Relaxed structures from a DFT study of SiH2 adsorbed on Si-terminated NbSi2(10-12)

They can include metastable forms and reference structures, such as a clean host or a free molecule. Learned potentials proposed many of the starting structures, and made any amorphous part.

A slab (H2Nb27Si61), relaxed in rev-vdW-DF2 with the first 45 atoms held:
90
Lattice="14.3393 0 0 -4.658 10.7008 0 0 0 22.5" pbc="T T F"
Si 10.837 1.617 6
Si 6.56 2.243 6.037
Si -0.275 5.184 6
Si 9.787 5.81 6.037
Si 2.952 8.751 6
Si -1.325 9.377 6.037
Si 13.782 0.504 6.487
Si 2.67 4.071 6.487
Si 5.897 7.638 6.487
Nb 8.364 0.541 6.881
Si 4.105 1.081 6.863
Nb 11.592 4.108 6.881
Si 7.332 4.648 6.863
Nb 0.479 7.674 6.881
Si 10.559 8.215 6.863
Nb 0.284 2.986 7.313
Nb 3.511 6.553 7.313
Nb 6.738 10.12 7.313
Nb 1.702 0.082 7.744
Nb 4.929 3.648 7.744
Nb 8.156 7.215 7.744
Si 9.119 3.031 7.763
Si -1.993 6.598 7.763
Si 1.234 10.165 7.763
Si 12.238 1.901 8.138
Si 1.126 5.468 8.138
Si 4.353 9.035 8.138
Si 6.803 2.023 8.588
Si 2.526 2.649 8.626
Si 10.03 5.59 8.588
Si 5.753 6.216 8.626
Si -1.082 9.157 8.588
Si 8.981 9.783 8.626
Si 9.748 0.911 9.076
Si -1.364 4.478 9.076
Si 1.863 8.045 9.076
Nb 4.331 0.947 9.47
Si 0.071 1.487 9.451
Nb 7.558 4.514 9.47
Si 3.298 5.054 9.451
Nb 10.785 8.081 9.47
Si 6.525 8.621 9.451
Nb 10.589 3.393 9.901
Nb -0.523 6.96 9.901
Nb 2.704 10.526 9.901
Nb 12.006 0.492 10.309
Si 5.082 3.435 10.348
Nb 0.886 4.048 10.296
Si 8.319 6.991 10.324
Nb 4.123 7.627 10.312
Si -2.806 10.558 10.316
Si 8.225 2.29 10.703
Si 11.453 5.865 10.707
Si 0.342 9.433 10.704
Si 12.835 3.06 11.18
Si 5.966 5.996 11.201
Si 1.727 6.62 11.17
Si 4.943 10.199 11.176
Si 2.741 2.444 11.264
Si 9.178 9.56 11.254
Si 5.697 1.342 11.727
Si 8.96 4.851 11.703
Si -2.167 8.444 11.697
Nb 0.312 1.374 12.04
Nb 6.753 8.527 12.039
Nb 3.543 4.953 12.07
Si 10.469 1.885 12.21
Si -0.65 5.465 12.199
Si 2.571 9.039 12.208
Nb 3.355 0.166 12.395
Nb 9.835 7.331 12.403
Nb 6.595 3.79 12.46
Nb 7.963 0.893 12.86
Si 1.125 3.799 12.921
Nb 11.201 4.449 12.872
Si 4.34 7.432 12.94
Nb 0.087 8.012 12.86
Si 12.27 0.225 12.95
Si 7.514 6.282 13.099
Si -3.674 9.752 13.197
Si 4.07 2.462 13.344
Si 12.8 2.587 13.576
Si 8.954 3.264 13.613
Si 1.707 6.168 13.583
Si -2.178 6.853 13.6
Si 4.937 9.772 13.586
Si 1.05 10.397 13.61
Si 4.76 4.458 14.277
H 6.342 4.091 14.358
H 4.619 4.791 15.726

A slab (H2Nb27Si61), relaxed in rev-vdW-DF2 with the first 45 atoms held:
90
Lattice="14.3393 0 0 -4.658 10.7008 0 0 0 22.5" pbc="T T F"
Si 10.837 1.617 6
Si 6.56 2.243 6.037
Si -0.275 5.184 6
Si 9.787 5.81 6.037
Si 2.952 8.751 6
Si -1.325 9.377 6.037
Si 13.782 0.504 6.487
Si 2.67 4.071 6.487
Si 5.897 7.638 6.487
Nb 8.364 0.541 6.881
Si 4.105 1.081 6.863
Nb 11.592 4.108 6.881
Si 7.332 4.648 6.863
Nb 0.479 7.674 6.881
Si 10.559 8.215 6.863
Nb 0.284 2.986 7.313
Nb 3.511 6.553 7.313
Nb 6.738 10.12 7.313
Nb 1.702 0.082 7.744
Nb 4.929 3.648 7.744
Nb 8.156 7.215 7.744
Si 9.119 3.031 7.763
Si -1.993 6.598 7.763
Si 1.234 10.165 7.763
Si 12.238 1.901 8.138
Si 1.126 5.468 8.138
Si 4.353 9.035 8.138
Si 6.803 2.023 8.588
Si 2.526 2.649 8.626
Si 10.03 5.59 8.588
Si 5.753 6.216 8.626
Si -1.082 9.157 8.588
Si 8.981 9.783 8.626
Si 9.748 0.911 9.076
Si -1.364 4.478 9.076
Si 1.863 8.045 9.076
Nb 4.331 0.947 9.47
Si 0.071 1.487 9.451
Nb 7.558 4.514 9.47
Si 3.298 5.054 9.451
Nb 10.785 8.081 9.47
Si 6.525 8.621 9.451
Nb 10.589 3.393 9.901
Nb -0.523 6.96 9.901
Nb 2.704 10.526 9.901
Nb 12.004 0.504 10.312
Si 5.085 3.43 10.32
Nb 0.894 4.059 10.308
Si 8.304 6.99 10.317
Nb 4.119 7.63 10.311
Si -2.797 10.566 10.333
Si 8.218 2.31 10.709
Si 11.442 5.861 10.71
Si 0.335 9.438 10.74
Si 12.833 3.072 11.187
Si 1.732 6.62 11.153
Si 9.168 9.567 11.223
Si 4.95 10.199 11.17
Si 2.725 2.43 11.264
Si 5.95 6.001 11.252
Si -2.151 8.437 11.632
Si 5.715 1.334 11.68
Si 8.936 4.903 11.713
Nb 0.303 1.383 12.032
Nb 3.539 4.939 12.044
Nb 6.764 8.519 12.037
Si 10.457 1.908 12.213
Si -0.644 5.477 12.229
Si 2.569 9.038 12.215
Nb 6.586 3.775 12.403
Nb 9.799 7.362 12.397
Nb 3.344 0.18 12.497
Nb 7.972 0.891 12.862
Si 1.139 3.777 12.948
Nb 11.193 4.463 12.875
Si 4.379 7.388 12.941
Nb 0.112 8.025 12.925
Si 12.242 0.234 12.954
Si 4.214 2.639 13.21
Si 7.414 6.207 13.206
Si -3.656 9.81 13.19
Si 1.749 6.153 13.544
Si 12.78 2.586 13.585
Si 8.918 3.301 13.607
Si -2.299 6.886 13.6
Si 4.953 9.766 13.573
Si 1.061 10.543 13.63
Si -1.562 9.1 14.557
H 0.026 8.493 14.782
H -1.705 9.303 16.034

A slab (H2Nb27Si61), relaxed in rev-vdW-DF2 with the first 45 atoms held:
90
Lattice="14.3393 0 0 -4.658 10.7008 0 0 0 22.5" pbc="T T F"
Si 10.837 1.617 6
Si 6.56 2.243 6.037
Si -0.275 5.184 6
Si 9.787 5.81 6.037
Si 2.952 8.751 6
Si -1.325 9.377 6.037
Si 13.782 0.504 6.487
Si 2.67 4.071 6.487
Si 5.897 7.638 6.487
Nb 8.364 0.541 6.881
Si 4.105 1.081 6.863
Nb 11.592 4.108 6.881
Si 7.332 4.648 6.863
Nb 0.479 7.674 6.881
Si 10.559 8.215 6.863
Nb 0.284 2.986 7.313
Nb 3.511 6.553 7.313
Nb 6.738 10.12 7.313
Nb 1.702 0.082 7.744
Nb 4.929 3.648 7.744
Nb 8.156 7.215 7.744
Si 9.119 3.031 7.763
Si -1.993 6.598 7.763
Si 1.234 10.165 7.763
Si 12.238 1.901 8.138
Si 1.126 5.468 8.138
Si 4.353 9.035 8.138
Si 6.803 2.023 8.588
Si 2.526 2.649 8.626
Si 10.03 5.59 8.588
Si 5.753 6.216 8.626
Si -1.082 9.157 8.588
Si 8.981 9.783 8.626
Si 9.748 0.911 9.076
Si -1.364 4.478 9.076
Si 1.863 8.045 9.076
Nb 4.331 0.947 9.47
Si 0.071 1.487 9.451
Nb 7.558 4.514 9.47
Si 3.298 5.054 9.451
Nb 10.785 8.081 9.47
Si 6.525 8.621 9.451
Nb 10.589 3.393 9.901
Nb -0.523 6.96 9.901
Nb 2.704 10.526 9.901
Nb 12.004 0.492 10.308
Si 5.077 3.42 10.317
Nb 0.893 4.059 10.312
Si 8.306 7.003 10.327
Nb 4.12 7.631 10.306
Si -2.793 10.556 10.327
Si 8.22 2.296 10.709
Si 11.445 5.868 10.729
Si 0.337 9.438 10.709
Si 12.841 3.051 11.16
Si 5.951 5.994 11.223
Si 1.729 6.635 11.173
Si 9.155 9.545 11.235
Si 4.948 10.193 11.18
Si 2.726 2.426 11.254
Si 8.937 4.891 11.631
Si 5.709 1.326 11.709
Si -2.165 8.429 11.731
Nb 0.301 1.389 12.04
Nb 3.542 4.947 12.034
Nb 6.758 8.514 12.043
Si 10.484 1.891 12.229
Si -0.631 5.442 12.165
Si 2.582 9.031 12.215
Nb 3.37 0.196 12.413
Nb 6.577 3.781 12.389
Nb 9.82 7.323 12.475
Nb 7.965 0.878 12.871
Nb 11.17 4.471 12.898
Si 4.373 7.359 12.948
Nb 0.1 8.02 12.865
Si 12.27 0.212 12.957
Si 1.165 3.813 12.951
Si -3.669 9.832 13.129
Si 4.197 2.644 13.207
Si 7.418 6.221 13.241
Si 8.877 3.28 13.546
Si 12.816 2.617 13.566
Si 1.739 6.187 13.575
Si -2.06 6.785 13.631
Si 4.916 9.73 13.582
Si 1.05 10.43 13.609
H 9.786 7.432 14.394
Si 9.472 5.748 14.527
H 9.417 5.848 16.019

A slab (H2Nb27Si61), relaxed in rev-vdW-DF2 with the first 45 atoms held:
90
Lattice="14.3393 0 0 -4.658 10.7008 0 0 0 22.5" pbc="T T F"
Si 10.837 1.617 6
Si 6.56 2.243 6.037
Si -0.275 5.184 6
Si 9.787 5.81 6.037
Si 2.952 8.751 6
Si -1.325 9.377 6.037
Si 13.782 0.504 6.487
Si 2.67 4.071 6.487
Si 5.897 7.638 6.487
Nb 8.364 0.541 6.881
Si 4.105 1.081 6.863
Nb 11.592 4.108 6.881
Si 7.332 4.648 6.863
Nb 0.479 7.674 6.881
Si 10.559 8.215 6.863
Nb 0.284 2.986 7.313
Nb 3.511 6.553 7.313
Nb 6.738 10.12 7.313
Nb 1.702 0.082 7.744
Nb 4.929 3.648 7.744
Nb 8.156 7.215 7.744
Si 9.119 3.031 7.763
Si -1.993 6.598 7.763
Si 1.234 10.165 7.763
Si 12.238 1.901 8.138
Si 1.126 5.468 8.138
Si 4.353 9.035 8.138
Si 6.803 2.023 8.588
Si 2.526 2.649 8.626
Si 10.03 5.59 8.588
Si 5.753 6.216 8.626
Si -1.082 9.157 8.588
Si 8.981 9.783 8.626
Si 9.748 0.911 9.076
Si -1.364 4.478 9.076
Si 1.863 8.045 9.076
Nb 4.331 0.947 9.47
Si 0.071 1.487 9.451
Nb 7.558 4.514 9.47
Si 3.298 5.054 9.451
Nb 10.785 8.081 9.47
Si 6.525 8.621 9.451
Nb 10.589 3.393 9.901
Nb -0.523 6.96 9.901
Nb 2.704 10.526 9.901
Nb 12.006 0.493 10.305
Si 5.095 3.423 10.319
Nb 0.89 4.063 10.309
Si 8.313 6.992 10.322
Nb 4.124 7.624 10.312
Si -2.809 10.558 10.314
Si 8.218 2.312 10.706
Si 11.436 5.872 10.709
Si 0.326 9.433 10.749
Si 2.727 2.442 11.218
Si 12.837 3.057 11.175
Si 1.732 6.627 11.16
Si 9.182 9.568 11.248
Si 4.955 10.193 11.164
Si 5.958 6 11.251
Si 5.695 1.319 11.737
Si 8.926 4.9 11.714
Si -2.172 8.473 11.678
Nb 0.311 1.375 12.029
Nb 3.546 4.955 12.039
Nb 6.767 8.515 12.037
Si 10.467 1.893 12.203
Si -0.617 5.422 12.194
Si 2.567 9.027 12.181
Nb 3.325 0.229 12.446
Nb 6.582 3.771 12.411
Nb 9.813 7.351 12.419
Nb 7.989 0.9 12.846
Si 12.27 0.218 12.942
Si 1.19 3.75 12.949
Nb 11.186 4.42 12.854
Nb 0.076 7.992 12.92
Si 4.385 7.389 12.95
Si 4.162 2.676 13.195
Si 7.407 6.208 13.218
Si -3.67 9.779 13.234
Si 1.737 6.157 13.544
Si -2.23 6.755 13.483
Si 12.794 2.575 13.573
Si 8.917 3.292 13.596
Si 4.972 9.772 13.561
Si 1.186 10.454 13.689
H -0.624 8.236 14.717
Si -0.832 9.849 14.699
H -0.929 9.99 16.183

A slab (H2Nb27Si61), relaxed in rev-vdW-DF2 with the first 45 atoms held:
90
Lattice="14.3393 0 0 -4.658 10.7008 0 0 0 22.5" pbc="T T F"
Si 10.837 1.617 6
Si 6.56 2.243 6.037
Si -0.275 5.184 6
Si 9.787 5.81 6.037
Si 2.952 8.751 6
Si -1.325 9.377 6.037
Si 13.782 0.504 6.487
Si 2.67 4.071 6.487
Si 5.897 7.638 6.487
Nb 8.364 0.541 6.881
Si 4.105 1.081 6.863
Nb 11.592 4.108 6.881
Si 7.332 4.648 6.863
Nb 0.479 7.674 6.881
Si 10.559 8.215 6.863
Nb 0.284 2.986 7.313
Nb 3.511 6.553 7.313
Nb 6.738 10.12 7.313
Nb 1.702 0.082 7.744
Nb 4.929 3.648 7.744
Nb 8.156 7.215 7.744
Si 9.119 3.031 7.763
Si -1.993 6.598 7.763
Si 1.234 10.165 7.763
Si 12.238 1.901 8.138
Si 1.126 5.468 8.138
Si 4.353 9.035 8.138
Si 6.803 2.023 8.588
Si 2.526 2.649 8.626
Si 10.03 5.59 8.588
Si 5.753 6.216 8.626
Si -1.082 9.157 8.588
Si 8.981 9.783 8.626
Si 9.748 0.911 9.076
Si -1.364 4.478 9.076
Si 1.863 8.045 9.076
Nb 4.331 0.947 9.47
Si 0.071 1.487 9.451
Nb 7.558 4.514 9.47
Si 3.298 5.054 9.451
Nb 10.785 8.081 9.47
Si 6.525 8.621 9.451
Nb 10.589 3.393 9.901
Nb -0.523 6.96 9.901
Nb 2.704 10.526 9.901
Nb 12.007 0.492 10.313
Si 5.082 3.419 10.324
Nb 0.899 4.056 10.307
Si 8.324 6.999 10.332
Nb 4.115 7.63 10.303
Si -2.797 10.556 10.319
Si 8.212 2.305 10.715
Si 11.436 5.876 10.728
Si 0.332 9.447 10.709
Si 12.858 3.043 11.146
Si 5.936 5.981 11.191
Si 1.724 6.621 11.16
Si 9.178 9.545 11.235
Si 4.946 10.2 11.183
Si 2.728 2.432 11.259
Si 5.701 1.328 11.714
Si 8.928 4.91 11.692
Si -2.192 8.455 11.732
Nb 0.319 1.374 12.035
Nb 3.535 4.946 12.036
Nb 6.744 8.512 12.033
Si 10.475 1.869 12.212
Si -0.676 5.46 12.184
Si 2.576 9.037 12.207
Nb 3.35 0.201 12.411
Nb 6.58 3.781 12.421
Nb 9.797 7.332 12.505
Nb 11.198 4.41 12.849
Nb 0.098 8.029 12.849
Nb 7.96 0.872 12.868
Si 1.139 3.828 12.943
Si 4.373 7.36 12.936
Si 12.282 0.185 12.954
Si 4.192 2.637 13.216
Si 7.28 6.228 13.189
Si -3.731 9.808 13.204
Si 12.816 2.554 13.541
Si 8.898 3.266 13.544
Si 1.756 6.218 13.557
Si 4.897 9.717 13.582
Si 1.028 10.431 13.602
Si -2.072 6.893 13.685
H 9.296 6.931 14.361
Si 10.434 5.85 14.758
H 10.313 6.068 16.233
